Relaxed structures from a DFT study of Rh(cyclo[CCH2CH2CHCHCH2CH2CH])Cp adsorbed on Rh(211)

They can include metastable forms and reference structures, such as a clean host or a free molecule. Learned potentials proposed many of the starting structures, and made any amorphous part.

A slab (C13H16Rh121), relaxed in rev-vdW-DF2 with the first 60 atoms held:
150
Lattice="13.4753 0 0 -2.6951 13.2031 0 0 0 27.5" pbc="T T F"
Rh 6.738 0 6
Rh -0.27 1.32 6
Rh 6.199 2.641 6
Rh -0.808 3.961 6
Rh 5.66 5.281 6
Rh -1.347 6.601 6
Rh 5.121 7.922 6
Rh -1.887 9.242 6
Rh 4.582 10.562 6
Rh -2.426 11.883 6
Rh 2.156 0.44 6.778
Rh 8.624 1.76 6.778
Rh 1.617 3.081 6.778
Rh 8.085 4.401 6.778
Rh 1.078 5.721 6.778
Rh 7.546 7.042 6.778
Rh 0.539 8.362 6.778
Rh 7.007 9.682 6.778
Rh 0 11.002 6.778
Rh 6.468 12.323 6.778
Rh 11.05 0.88 7.556
Rh 4.043 2.2 7.556
Rh 10.511 3.521 7.556
Rh 3.504 4.841 7.556
Rh 9.972 6.161 7.556
Rh 2.965 7.482 7.556
Rh 9.433 8.802 7.556
Rh 2.426 10.122 7.556
Rh 8.894 11.443 7.556
Rh 1.887 12.763 7.556
Rh 0 0 8.334
Rh 6.468 1.32 8.334
Rh -0.539 2.641 8.334
Rh 5.929 3.961 8.334
Rh -1.078 5.281 8.334
Rh 5.39 6.601 8.334
Rh -1.617 7.922 8.334
Rh 4.851 9.242 8.334
Rh -2.156 10.562 8.334
Rh 4.312 11.883 8.334
Rh 8.894 0.44 9.112
Rh 1.887 1.76 9.112
Rh 8.355 3.081 9.112
Rh 1.347 4.401 9.112
Rh 7.816 5.721 9.112
Rh 0.808 7.042 9.112
Rh 7.277 8.362 9.112
Rh 0.27 9.682 9.112
Rh 6.738 11.002 9.112
Rh -0.269 12.323 9.112
Rh 4.312 0.88 9.89
Rh 10.78 2.2 9.89
Rh 3.773 3.521 9.89
Rh 10.241 4.841 9.89
Rh 3.234 6.161 9.89
Rh 9.702 7.482 9.89
Rh 2.695 8.802 9.89
Rh 9.163 10.122 9.89
Rh 2.156 11.443 9.89
Rh 8.624 12.763 9.89
Rh 13.185 1.321 10.641
Rh 6.181 2.638 10.649
Rh 5.112 7.922 10.649
Rh 4.572 10.555 10.647
Rh 11.026 11.883 10.644
Rh 4.026 13.197 10.646
Rh 12.643 3.964 10.665
Rh 5.639 5.28 10.653
Rh 12.109 6.591 10.668
Rh 11.563 9.234 10.661
Rh 2.126 0.43 11.388
Rh 8.593 1.751 11.389
Rh 1.582 3.079 11.387
Rh 8.055 4.4 11.399
Rh 1.033 5.722 11.415
Rh 7.519 7.037 11.402
Rh 0.499 8.348 11.419
Rh 6.986 9.668 11.405
Rh -0.038 10.982 11.402
Rh 6.435 12.308 11.396
Rh 11.046 0.865 12.178
Rh 4.043 2.203 12.168
Rh 10.512 3.511 12.17
Rh 3.494 4.846 12.172
Rh 9.976 6.188 12.193
Rh 2.939 7.482 12.176
Rh 9.439 8.794 12.203
Rh 2.418 10.113 12.169
Rh 8.892 11.438 12.173
Rh 1.886 12.759 12.162
Rh 0.001 0.007 13.01
Rh 6.456 1.311 13.025
Rh -0.536 2.622 13.014
Rh 5.92 3.958 13.024
Rh 5.381 6.613 13.035
Rh 4.844 9.24 13.039
Rh -2.162 10.592 13.024
Rh 4.298 11.882 13.028
Rh -1.619 7.946 13.053
Rh -1.068 5.254 13.205
Rh 8.86 0.428 13.684
Rh 1.884 1.758 13.69
Rh 8.309 3.054 13.686
Rh 1.382 4.377 13.692
Rh 7.766 5.732 13.701
Rh 7.275 8.344 13.718
Rh 6.707 10.991 13.692
Rh -0.266 12.341 13.673
Rh 0.765 7.064 13.813
Rh 0.246 9.676 13.752
Rh 4.268 0.871 14.406
Rh 10.697 2.16 14.395
Rh 3.742 3.503 14.414
Rh 10.1 4.778 14.376
Rh 3.212 6.155 14.412
Rh 2.658 8.804 14.419
Rh 2.117 11.436 14.403
Rh 8.546 12.765 14.411
Rh 9.76 7.416 14.537
Rh 9.066 10.155 14.472
C -0.688 5.262 15.383
Rh 11.535 9.344 15.486
H -0.012 4.414 15.597
C -0.189 6.627 15.674
H -1.968 12.907 15.727
C 11.401 5.147 15.896
H -0.092 11.443 15.856
C 10.941 6.514 16.207
H 0.748 6.69 16.252
C -1.336 7.393 16.272
C 9.806 10.424 16.283
C -0.984 11.165 16.445
H 9.355 12.542 16.442
H 11.161 4.322 16.589
C -1.979 12.278 16.636
H 9.233 8.43 16.808
C 10.063 11.787 16.881
H 10.194 6.599 17.003
C 9.927 9.244 17.049
H -1.104 7.709 17.297
H 0.128 9.55 17.254
C -0.837 10.065 17.293
H -1.644 12.937 17.462
H 9.809 11.763 17.956
C 10.507 9.175 18.443
C -1.633 9.931 18.587
H 10.655 8.112 18.693
H -1.813 10.944 18.982
H 9.764 9.546 19.176
H -1.011 9.424 19.339

A slab (C13H16Rh121), relaxed in rev-vdW-DF2 with the first 60 atoms held:
150
Lattice="13.4753 0 0 -2.6951 13.2031 0 0 0 27.5" pbc="T T F"
Rh 6.738 0 6
Rh -0.27 1.32 6
Rh 6.199 2.641 6
Rh -0.808 3.961 6
Rh 5.66 5.281 6
Rh -1.347 6.601 6
Rh 5.121 7.922 6
Rh -1.887 9.242 6
Rh 4.582 10.562 6
Rh -2.426 11.883 6
Rh 2.156 0.44 6.778
Rh 8.624 1.76 6.778
Rh 1.617 3.081 6.778
Rh 8.085 4.401 6.778
Rh 1.078 5.721 6.778
Rh 7.546 7.042 6.778
Rh 0.539 8.362 6.778
Rh 7.007 9.682 6.778
Rh 0 11.002 6.778
Rh 6.468 12.323 6.778
Rh 11.05 0.88 7.556
Rh 4.043 2.2 7.556
Rh 10.511 3.521 7.556
Rh 3.504 4.841 7.556
Rh 9.972 6.161 7.556
Rh 2.965 7.482 7.556
Rh 9.433 8.802 7.556
Rh 2.426 10.122 7.556
Rh 8.894 11.443 7.556
Rh 1.887 12.763 7.556
Rh 0 0 8.334
Rh 6.468 1.32 8.334
Rh -0.539 2.641 8.334
Rh 5.929 3.961 8.334
Rh -1.078 5.281 8.334
Rh 5.39 6.601 8.334
Rh -1.617 7.922 8.334
Rh 4.851 9.242 8.334
Rh -2.156 10.562 8.334
Rh 4.312 11.883 8.334
Rh 8.894 0.44 9.112
Rh 1.887 1.76 9.112
Rh 8.355 3.081 9.112
Rh 1.347 4.401 9.112
Rh 7.816 5.721 9.112
Rh 0.808 7.042 9.112
Rh 7.277 8.362 9.112
Rh 0.27 9.682 9.112
Rh 6.738 11.002 9.112
Rh -0.269 12.323 9.112
Rh 4.312 0.88 9.89
Rh 10.78 2.2 9.89
Rh 3.773 3.521 9.89
Rh 10.241 4.841 9.89
Rh 3.234 6.161 9.89
Rh 9.702 7.482 9.89
Rh 2.695 8.802 9.89
Rh 9.163 10.122 9.89
Rh 2.156 11.443 9.89
Rh 8.624 12.763 9.89
Rh 6.19 2.64 10.649
Rh 5.654 5.277 10.643
Rh 12.108 6.607 10.626
Rh 5.106 7.917 10.649
Rh 11.568 9.244 10.645
Rh 4.565 10.556 10.65
Rh 13.191 1.308 10.661
Rh 12.645 3.952 10.656
Rh 11.029 11.888 10.669
Rh 4.024 13.202 10.653
Rh 2.11 0.44 11.42
Rh 8.598 1.759 11.402
Rh 1.578 3.073 11.417
Rh 8.063 4.387 11.405
Rh 1.045 5.72 11.411
Rh 7.517 7.027 11.396
Rh 0.511 8.343 11.417
Rh 6.978 9.673 11.393
Rh -0.035 10.994 11.392
Rh 6.438 12.32 11.401
Rh 11.056 0.901 12.182
Rh 4.011 2.198 12.173
Rh 10.514 3.518 12.208
Rh 3.499 4.837 12.156
Rh 9.972 6.158 12.178
Rh 2.938 7.473 12.175
Rh 9.431 8.798 12.178
Rh 2.423 10.118 12.167
Rh 8.899 11.44 12.173
Rh 1.878 12.767 12.17
Rh 6.455 1.329 13.033
Rh 5.923 3.96 13.032
Rh -1.082 5.326 12.962
Rh 5.378 6.604 13.025
Rh -1.612 7.931 12.97
Rh 4.831 9.229 13.027
Rh -2.152 10.557 13.027
Rh 4.305 11.878 13.027
Rh -0.544 2.664 13.054
Rh 10.779 13.189 13.236
Rh 8.839 0.451 13.698
Rh 8.345 3.064 13.723
Rh 1.349 4.407 13.715
Rh 7.786 5.703 13.692
Rh 7.25 8.348 13.683
Rh 0.274 9.668 13.697
Rh 6.688 10.974 13.689
Rh -0.241 12.295 13.691
Rh 1.84 1.779 13.822
Rh 0.777 7.019 13.893
Rh 4.284 0.871 14.41
Rh 3.757 3.515 14.41
Rh 3.239 6.144 14.402
Rh 9.587 7.488 14.447
Rh 2.662 8.803 14.417
Rh 9.076 10.094 14.398
Rh 2.125 11.433 14.411
Rh 8.468 12.723 14.388
Rh 10.798 2.141 14.523
Rh 10.158 4.872 14.489
H 11.347 7.482 15.177
Rh -0.793 4.126 15.297
C 0.285 0.084 15.441
C 0.853 1.428 15.698
H -1.781 12.412 15.663
C 12.367 0.061 15.95
C 0.543 6.759 15.998
C 11.249 5.492 16.064
C 11.988 1.458 16.237
H 1.617 4.914 16.198
C 11.464 6.97 16.208
H 1.8 1.463 16.262
C -0.248 2.277 16.262
H 1.481 7.277 16.314
H -0.581 8.585 16.29
C 0.616 5.323 16.438
C -0.622 7.523 16.593
H 9.38 12.468 16.658
H 10.707 7.373 16.908
H 11.235 1.627 17.019
C 11.497 4.555 17.099
H -0.001 2.691 17.248
H 10.8 3.723 17.223
H -0.527 7.514 17.697
C 0.346 5.071 17.937
H 0.875 4.147 18.218
C 12.333 4.931 18.312
H 0.826 5.874 18.528
H 11.943 5.867 18.748
H 12.211 4.164 19.092

A slab (C13H16Rh121), relaxed in rev-vdW-DF2 with the first 60 atoms held:
150
Lattice="13.4753 0 0 -2.6951 13.2031 0 0 0 27.5" pbc="T T F"
Rh 6.738 0 6
Rh -0.27 1.32 6
Rh 6.199 2.641 6
Rh -0.808 3.961 6
Rh 5.66 5.281 6
Rh -1.347 6.601 6
Rh 5.121 7.922 6
Rh -1.887 9.242 6
Rh 4.582 10.562 6
Rh -2.426 11.883 6
Rh 2.156 0.44 6.778
Rh 8.624 1.76 6.778
Rh 1.617 3.081 6.778
Rh 8.085 4.401 6.778
Rh 1.078 5.721 6.778
Rh 7.546 7.042 6.778
Rh 0.539 8.362 6.778
Rh 7.007 9.682 6.778
Rh 0 11.002 6.778
Rh 6.468 12.323 6.778
Rh 11.05 0.88 7.556
Rh 4.043 2.2 7.556
Rh 10.511 3.521 7.556
Rh 3.504 4.841 7.556
Rh 9.972 6.161 7.556
Rh 2.965 7.482 7.556
Rh 9.433 8.802 7.556
Rh 2.426 10.122 7.556
Rh 8.894 11.443 7.556
Rh 1.887 12.763 7.556
Rh 0 0 8.334
Rh 6.468 1.32 8.334
Rh -0.539 2.641 8.334
Rh 5.929 3.961 8.334
Rh -1.078 5.281 8.334
Rh 5.39 6.601 8.334
Rh -1.617 7.922 8.334
Rh 4.851 9.242 8.334
Rh -2.156 10.562 8.334
Rh 4.312 11.883 8.334
Rh 8.894 0.44 9.112
Rh 1.887 1.76 9.112
Rh 8.355 3.081 9.112
Rh 1.347 4.401 9.112
Rh 7.816 5.721 9.112
Rh 0.808 7.042 9.112
Rh 7.277 8.362 9.112
Rh 0.27 9.682 9.112
Rh 6.738 11.002 9.112
Rh -0.269 12.323 9.112
Rh 4.312 0.88 9.89
Rh 10.78 2.2 9.89
Rh 3.773 3.521 9.89
Rh 10.241 4.841 9.89
Rh 3.234 6.161 9.89
Rh 9.702 7.482 9.89
Rh 2.695 8.802 9.89
Rh 9.163 10.122 9.89
Rh 2.156 11.443 9.89
Rh 8.624 12.763 9.89
Rh 13.189 1.321 10.645
Rh 6.181 2.642 10.643
Rh 11.573 9.238 10.65
Rh 11.034 11.879 10.65
Rh 4.021 13.2 10.642
Rh 12.656 3.959 10.653
Rh 5.636 5.276 10.654
Rh 12.114 6.597 10.654
Rh 5.096 7.915 10.653
Rh 4.552 10.553 10.657
Rh 2.131 0.449 11.43
Rh 8.615 1.76 11.372
Rh 1.597 3.05 11.441
Rh 8.054 4.398 11.391
Rh 1.05 5.71 11.403
Rh 7.511 7.033 11.393
Rh 0.508 8.368 11.403
Rh 6.972 9.672 11.391
Rh -0.026 11.003 11.398
Rh 6.434 12.312 11.387
Rh 11.057 0.879 12.173
Rh 4.032 2.183 12.217
Rh 10.523 3.521 12.177
Rh 3.5 4.831 12.178
Rh 9.974 6.164 12.177
Rh 2.954 7.496 12.182
Rh 9.431 8.804 12.174
Rh 2.409 10.155 12.223
Rh 8.889 11.44 12.173
Rh 1.877 12.779 12.208
Rh 6.525 1.332 12.943
Rh 13.466 0.006 12.981
Rh -0.541 2.647 13.013
Rh 5.935 3.958 13.043
Rh -1.077 5.287 13.04
Rh 5.387 6.6 13.038
Rh 11.849 7.917 13.032
Rh 4.843 9.242 13.04
Rh 11.313 10.559 13.039
Rh 4.301 11.881 13.006
Rh 8.899 0.436 13.668
Rh 8.35 3.088 13.682
Rh 1.338 4.404 13.704
Rh 7.805 5.72 13.692
Rh 0.79 7.047 13.699
Rh 7.253 8.355 13.689
Rh 0.245 9.683 13.706
Rh 6.714 10.994 13.684
Rh -0.333 12.303 13.678
Rh 1.83 1.749 13.966
Rh 10.708 2.193 14.416
Rh 3.733 3.567 14.428
Rh 10.187 4.832 14.414
Rh 3.177 6.168 14.412
Rh 9.636 7.471 14.412
Rh 2.625 8.785 14.419
Rh 9.089 10.092 14.405
Rh 8.529 12.73 14.437
Rh 4.519 1.013 14.537
Rh 2.072 11.483 14.543
H 10.264 12.823 15.357
H 7.121 0.897 15.581
H 12.669 1.929 15.677
C 6.202 0.397 15.898
C 1.328 1.721 15.924
H 4.283 11.486 15.989
C 3.405 12.136 16.041
Rh 2.668 0.074 16.12
C -0.088 1.453 16.387
C 10.426 13.154 16.434
H -1.873 11.286 16.508
H 3.134 2.697 16.63
C 5.195 1.003 16.695
C 2.298 2.038 16.918
C 2.25 11.877 16.866
C -1.862 12.325 16.858
H 5.233 2.034 17.046
H 9.524 12.907 17.029
C 1.714 13.153 17.344
H -0.273 1.936 17.36
H 2.049 10.929 17.362
C -1.044 12.652 17.955
H 4.092 0.053 18.383
C 2.041 1.972 18.413
H -0.469 11.826 18.388
H 1.422 2.832 18.731
C 1.403 0.638 18.882
H 3.012 2.108 18.916
H 0.317 0.762 19.016
H 1.798 0.393 19.88

A slab (C13H16Rh121), relaxed in rev-vdW-DF2 with the first 60 atoms held:
150
Lattice="13.4753 0 0 -2.6951 13.2031 0 0 0 27.5" pbc="T T F"
Rh 6.738 0 6
Rh -0.27 1.32 6
Rh 6.199 2.641 6
Rh -0.808 3.961 6
Rh 5.66 5.281 6
Rh -1.347 6.601 6
Rh 5.121 7.922 6
Rh -1.887 9.242 6
Rh 4.582 10.562 6
Rh -2.426 11.883 6
Rh 2.156 0.44 6.778
Rh 8.624 1.76 6.778
Rh 1.617 3.081 6.778
Rh 8.085 4.401 6.778
Rh 1.078 5.721 6.778
Rh 7.546 7.042 6.778
Rh 0.539 8.362 6.778
Rh 7.007 9.682 6.778
Rh 0 11.002 6.778
Rh 6.468 12.323 6.778
Rh 11.05 0.88 7.556
Rh 4.043 2.2 7.556
Rh 10.511 3.521 7.556
Rh 3.504 4.841 7.556
Rh 9.972 6.161 7.556
Rh 2.965 7.482 7.556
Rh 9.433 8.802 7.556
Rh 2.426 10.122 7.556
Rh 8.894 11.443 7.556
Rh 1.887 12.763 7.556
Rh 0 0 8.334
Rh 6.468 1.32 8.334
Rh -0.539 2.641 8.334
Rh 5.929 3.961 8.334
Rh -1.078 5.281 8.334
Rh 5.39 6.601 8.334
Rh -1.617 7.922 8.334
Rh 4.851 9.242 8.334
Rh -2.156 10.562 8.334
Rh 4.312 11.883 8.334
Rh 8.894 0.44 9.112
Rh 1.887 1.76 9.112
Rh 8.355 3.081 9.112
Rh 1.347 4.401 9.112
Rh 7.816 5.721 9.112
Rh 0.808 7.042 9.112
Rh 7.277 8.362 9.112
Rh 0.27 9.682 9.112
Rh 6.738 11.002 9.112
Rh -0.269 12.323 9.112
Rh 4.312 0.88 9.89
Rh 10.78 2.2 9.89
Rh 3.773 3.521 9.89
Rh 10.241 4.841 9.89
Rh 3.234 6.161 9.89
Rh 9.702 7.482 9.89
Rh 2.695 8.802 9.89
Rh 9.163 10.122 9.89
Rh 2.156 11.443 9.89
Rh 8.624 12.763 9.89
Rh 4.021 13.197 10.647
Rh 13.186 1.317 10.655
Rh 6.181 2.635 10.651
Rh 12.644 3.961 10.659
Rh 5.641 5.281 10.658
Rh 12.115 6.602 10.656
Rh 5.103 7.918 10.653
Rh 11.572 9.238 10.656
Rh 4.561 10.557 10.652
Rh 11.029 11.879 10.651
Rh 2.128 0.438 11.399
Rh 8.592 1.765 11.396
Rh 1.589 3.076 11.39
Rh 8.057 4.412 11.424
Rh 1.06 5.715 11.393
Rh 7.52 7.018 11.437
Rh 0.523 8.358 11.391
Rh 6.979 9.663 11.399
Rh -0.03 11.002 11.398
Rh 6.434 12.316 11.391
Rh 11.04 0.89 12.172
Rh 4.039 2.219 12.193
Rh 10.511 3.544 12.196
Rh 3.495 4.835 12.182
Rh 9.968 6.164 12.191
Rh 2.971 7.468 12.198
Rh 9.441 8.788 12.193
Rh 2.422 10.133 12.183
Rh 8.892 11.436 12.172
Rh 1.883 12.778 12.186
Rh 6.457 1.317 13.011
Rh 12.933 2.65 13.041
Rh 5.928 3.948 12.982
Rh -1.074 5.304 13.028
Rh -1.606 7.93 13.028
Rh 4.843 9.251 13.025
Rh -2.156 10.561 13.032
Rh 4.304 11.888 13.036
Rh 10.768 13.193 13.039
Rh 5.393 6.616 13.067
Rh 8.872 0.428 13.691
Rh 1.839 1.753 13.672
Rh 8.362 3.043 13.69
Rh 1.314 4.402 13.683
Rh 0.799 7.049 13.696
Rh 7.253 8.395 13.695
Rh 0.261 9.691 13.697
Rh 6.713 11.012 13.691
Rh -0.286 12.333 13.698
Rh 7.741 5.694 13.947
Rh 10.736 2.15 14.407
Rh 3.196 6.161 14.426
Rh 9.659 7.503 14.446
Rh 2.633 8.806 14.416
Rh 9.096 10.153 14.404
Rh 2.095 11.449 14.419
Rh 8.562 12.754 14.407
Rh 4.289 0.921 14.483
Rh 10.204 4.813 14.461
Rh 3.617 3.522 14.617
Rh 5.559 5.014 15.353
H 6.718 2.708 15.635
C 4.63 2.256 15.957
C 8.058 5.821 16.091
C 5.848 3.013 16.248
C 9.152 4.836 16.327
C 8.68 7.155 16.313
H 2.244 4.991 16.466
C 10.379 5.549 16.538
C 10.088 6.98 16.533
C 3.088 4.294 16.613
H 7.087 5.657 16.626
H 8.096 8.018 16.638
H 8.965 3.815 16.659
H 3.16 0.935 16.837
H 1.682 2.693 16.822
H 10.764 7.729 16.946
H 11.293 5.128 16.956
C 3.688 1.875 17.089
C 4.308 4.989 17.094
H 4.137 6.07 17.228
C 2.637 3.001 17.274
C 6.151 3.332 17.703
H 7.167 3.74 17.78
H 4.247 1.673 18.017
C 5.129 4.374 18.229
H 6.149 2.416 18.321
H 2.442 3.169 18.352
H 5.664 5.18 18.754
H 4.455 3.918 18.976

A slab (C13H16Rh121), relaxed in rev-vdW-DF2 with the first 60 atoms held:
150
Lattice="13.4753 0 0 -2.6951 13.2031 0 0 0 27.5" pbc="T T F"
Rh 6.738 0 6
Rh -0.27 1.32 6
Rh 6.199 2.641 6
Rh -0.808 3.961 6
Rh 5.66 5.281 6
Rh -1.347 6.601 6
Rh 5.121 7.922 6
Rh -1.887 9.242 6
Rh 4.582 10.562 6
Rh -2.426 11.883 6
Rh 2.156 0.44 6.778
Rh 8.624 1.76 6.778
Rh 1.617 3.081 6.778
Rh 8.085 4.401 6.778
Rh 1.078 5.721 6.778
Rh 7.546 7.042 6.778
Rh 0.539 8.362 6.778
Rh 7.007 9.682 6.778
Rh 0 11.002 6.778
Rh 6.468 12.323 6.778
Rh 11.05 0.88 7.556
Rh 4.043 2.2 7.556
Rh 10.511 3.521 7.556
Rh 3.504 4.841 7.556
Rh 9.972 6.161 7.556
Rh 2.965 7.482 7.556
Rh 9.433 8.802 7.556
Rh 2.426 10.122 7.556
Rh 8.894 11.443 7.556
Rh 1.887 12.763 7.556
Rh 0 0 8.334
Rh 6.468 1.32 8.334
Rh -0.539 2.641 8.334
Rh 5.929 3.961 8.334
Rh -1.078 5.281 8.334
Rh 5.39 6.601 8.334
Rh -1.617 7.922 8.334
Rh 4.851 9.242 8.334
Rh -2.156 10.562 8.334
Rh 4.312 11.883 8.334
Rh 8.894 0.44 9.112
Rh 1.887 1.76 9.112
Rh 8.355 3.081 9.112
Rh 1.347 4.401 9.112
Rh 7.816 5.721 9.112
Rh 0.808 7.042 9.112
Rh 7.277 8.362 9.112
Rh 0.27 9.682 9.112
Rh 6.738 11.002 9.112
Rh -0.269 12.323 9.112
Rh 4.312 0.88 9.89
Rh 10.78 2.2 9.89
Rh 3.773 3.521 9.89
Rh 10.241 4.841 9.89
Rh 3.234 6.161 9.89
Rh 9.702 7.482 9.89
Rh 2.695 8.802 9.89
Rh 9.163 10.122 9.89
Rh 2.156 11.443 9.89
Rh 8.624 12.763 9.89
Rh 6.179 2.635 10.648
Rh 13.19 1.315 10.654
Rh 12.648 3.956 10.653
Rh 5.64 5.277 10.652
Rh 12.107 6.597 10.657
Rh 5.099 7.919 10.652
Rh 11.567 9.235 10.654
Rh 4.567 10.562 10.654
Rh 11.028 11.883 10.658
Rh 4.026 13.199 10.651
Rh 2.126 0.42 11.417
Rh 8.596 1.752 11.393
Rh 1.587 3.068 11.393
Rh 8.054 4.397 11.395
Rh 1.046 5.722 11.397
Rh 7.52 7.04 11.398
Rh 0.514 8.367 11.406
Rh 6.986 9.67 11.396
Rh -0.021 10.998 11.4
Rh 6.44 12.31 11.401
Rh 11.054 0.871 12.182
Rh 4.042 2.187 12.177
Rh 10.508 3.53 12.181
Rh 3.499 4.845 12.172
Rh 9.962 6.184 12.209
Rh 2.957 7.504 12.189
Rh 9.432 8.801 12.213
Rh 2.389 10.129 12.204
Rh 8.891 11.424 12.205
Rh 1.877 12.749 12.187
Rh 13.472 0.009 13.031
Rh 6.474 1.319 13.027
Rh -0.54 2.646 13.036
Rh 5.917 3.951 13.033
Rh -1.079 5.285 13.037
Rh 5.388 6.603 13.038
Rh -1.595 7.893 13.009
Rh 4.857 9.258 13.027
Rh -2.155 10.603 12.977
Rh 4.293 11.888 13.033
Rh 8.878 0.44 13.694
Rh 1.875 1.769 13.691
Rh 8.337 3.071 13.691
Rh 1.331 4.397 13.693
Rh 7.787 5.696 13.678
Rh 0.814 7.029 13.703
Rh 7.239 8.352 13.675
Rh 6.721 11.008 13.685
Rh -0.246 12.333 13.797
Rh 0.247 9.701 13.872
Rh 4.289 0.925 14.414
Rh 10.714 2.188 14.409
Rh 3.714 3.521 14.408
Rh 10.173 4.804 14.418
Rh 3.187 6.129 14.41
Rh 2.686 8.755 14.42
Rh 8.554 12.767 14.422
Rh 2.198 11.488 14.515
Rh 9.635 7.42 14.576
Rh 9.089 10.143 14.579
Rh 11.516 9.243 15.144
H -1.666 11.914 15.571
C -0.277 10.281 15.811
C -0.605 11.707 15.831
C 8.56 7.858 16.416
H 2.291 8.643 16.415
C 8.232 9.299 16.409
H 3.868 10.546 16.359
C 2.792 10.757 16.436
H 7.214 9.668 16.536
H 2.344 0.474 16.552
H 7.804 7.087 16.566
C 2.429 12.128 16.582
H 3.274 12.826 16.552
C 9.941 7.729 16.789
C 9.413 10.022 16.785
C -0.161 12.658 16.931
C 10.501 9.065 17.014
C 1.999 9.589 16.969
C 0.456 9.656 16.992
H 0.113 8.613 17.092
H 10.4 6.818 17.173
H 9.425 11.041 17.173
C 1.283 12.584 17.477
H 4.231 0.388 17.846
H 11.269 9.244 17.77
H -0.854 12.541 17.79
H 0.129 10.178 17.91
H 2.351 9.351 17.995
H 1.294 11.934 18.369
